Relaxed crystal structures

ScAsS (Cmce), relaxed in r2SCAN:
{"group": "Cmce", "cell": {"a": 5.199, "b": 5.208, "c": 16.155}, "sites": [["Sc", "8f", 0, 0.2373, 0.1463], ["As", "8d", 0.2657, 0, 0], ["S", "8f", 0, 0.2404, 0.3118]]}

ScSeS (P21/c), relaxed in r2SCAN:
{"group": "P2_1/c", "cell": {"a": 7.762, "b": 3.801, "c": 7.756, "beta": 90.53}, "sites": [["Sc", "4e", 0.2626, 0.7116, 0.1281], ["Se", "4e", 0.627, 0.737, 0.1263], ["S", "4e", 0.0057, 0.1623, 0.1126]]}

ScSeS (C2/m), relaxed in r2SCAN:
{"group": "C2/m", "cell": {"a": 8.993, "b": 4.01, "c": 7.193, "beta": 95.3}, "sites": [["Sc", "4i", 0.1834, 0, 0.2054], ["Se", "4i", 0.3804, 0, 0.5465], ["S", "4i", 0.1322, 0, 0.8536]]}

ScAsS (Pnma), relaxed in r2SCANh:
{"group": "Pnma", "cell": {"a": 6.611, "b": 3.502, "c": 10.2}, "sites": [["Sc", "4c", 0.2594, 0.25, 0.3099], ["S", "4c", 0.0342, 0.25, 0.6783], ["As", "4c", 0.1194, 0.25, 0.032]]}

ScTeS (C2/m), relaxed in r2SCAN:
{"group": "C2/m", "cell": {"a": 11.727, "b": 4.02, "c": 7.324, "beta": 81.27}, "sites": [["Sc", "4i", 0.251, 0, 0.1956], ["Te", "4i", 0.3778, 0, 0.5319], ["S", "4i", 0.1406, 0, 0.9352]]}
